Relaxed structures: Ni(111) on YF3(010) (β-YF3 structure)

The metal film is strained to fit the substrate, and the learned potential PET-MAD placed it. DFT then relaxed the substrate's upper half and the film's two nearest planes, with the rest of the film rigid.

The substrate's slab alone (48 F and 16 Y atoms), relaxed in r2SCAN+rVV10:
64
Lattice="0 6.3644 0 -8.6937 0 0 0 0 32.0325" pbc="T T F"
F -4.954 1.011 5.5
F -0.607 1.011 5.5
F -5.917 4.194 5.5
F -1.57 4.194 5.5
F -6.976 0.136 6.714
F -2.629 0.136 6.714
F -8.242 3.318 6.714
F -3.895 3.318 6.714
Y -6.174 2.38 6.757
Y -1.827 2.38 6.757
Y -4.697 5.563 6.757
Y -0.35 5.563 6.757
F -4.906 1.054 8.074
F -0.559 1.054 8.074
F -5.964 4.236 8.074
F -1.617 4.236 8.074
F -7.05 2.139 8.891
F -2.703 2.139 8.891
F -8.167 5.321 8.892
F -3.82 5.321 8.892
Y -8.412 0.831 10.19
Y -4.065 0.831 10.19
F -4.725 3.042 10.198
F -0.378 3.042 10.198
Y -6.803 4.013 10.191
Y -2.457 4.013 10.191
F -6.144 6.225 10.197
F -1.797 6.225 10.197
F -7.034 2.126 11.468
F -2.687 2.126 11.468
F -8.18 5.308 11.468
F -3.833 5.308 11.468
F -4.861 1.056 12.332
F -0.514 1.056 12.332
F -6.007 4.239 12.332
F -1.66 4.239 12.332
F -6.898 0.137 13.6
F -2.551 0.137 13.6
Y -6.239 2.349 13.607
Y -1.892 2.349 13.607
F -8.317 3.32 13.6
F -3.971 3.32 13.6
Y -4.63 5.531 13.607
Y -0.283 5.531 13.607
F -4.876 1.04 14.906
F -0.53 1.04 14.906
F -5.994 4.222 14.906
F -1.647 4.222 14.906
F -7.08 2.123 15.72
F -2.733 2.123 15.72
F -8.138 5.306 15.72
F -3.791 5.306 15.72
Y -8.347 0.795 17.037
Y -4 0.795 17.037
Y -6.871 3.978 17.036
Y -2.524 3.978 17.036
F -4.803 3.04 17.08
F -0.456 3.04 17.08
F -6.068 6.222 17.08
F -1.721 6.222 17.08
F -7.128 2.165 18.293
F -2.781 2.165 18.293
F -8.09 5.347 18.293
F -3.743 5.347 18.293

The strained film alone (44 Ni atoms), relaxed in r2SCAN+rVV10:
44
Lattice="0 6.3644 0 -8.6937 0 0 0 0 32.0325" pbc="T T F"
Ni -4.385 0.445 20.577
Ni -6.756 1.024 20.577
Ni -0.433 1.602 20.577
Ni -2.805 2.181 20.577
Ni -5.176 2.76 20.577
Ni -7.547 3.338 20.577
Ni -1.224 3.917 20.577
Ni -3.595 4.495 20.577
Ni -5.966 5.074 20.577
Ni -8.337 5.652 20.577
Ni -2.014 6.231 20.577
Ni -5.73 0.076 22.58
Ni -8.101 0.655 22.58
Ni -1.778 1.234 22.58
Ni -4.149 1.812 22.58
Ni -6.52 2.391 22.58
Ni -0.198 2.969 22.58
Ni -2.569 3.548 22.58
Ni -4.94 4.126 22.58
Ni -7.311 4.705 22.58
Ni -0.988 5.284 22.58
Ni -3.359 5.862 22.58
Ni -0.756 0.286 24.594
Ni -3.127 0.865 24.594
Ni -5.498 1.444 24.594
Ni -7.869 2.022 24.594
Ni -1.546 2.601 24.594
Ni -3.917 3.179 24.594
Ni -6.288 3.758 24.594
Ni -8.659 4.336 24.594
Ni -2.336 4.915 24.594
Ni -4.707 5.494 24.594
Ni -7.078 6.072 24.594
Ni -4.444 0.479 26.595
Ni -6.815 1.058 26.595
Ni -0.492 1.636 26.595
Ni -2.863 2.215 26.595
Ni -5.234 2.794 26.595
Ni -7.605 3.372 26.595
Ni -1.283 3.951 26.595
Ni -3.654 4.529 26.595
Ni -6.025 5.108 26.595
Ni -8.396 5.686 26.595
Ni -2.073 6.265 26.595
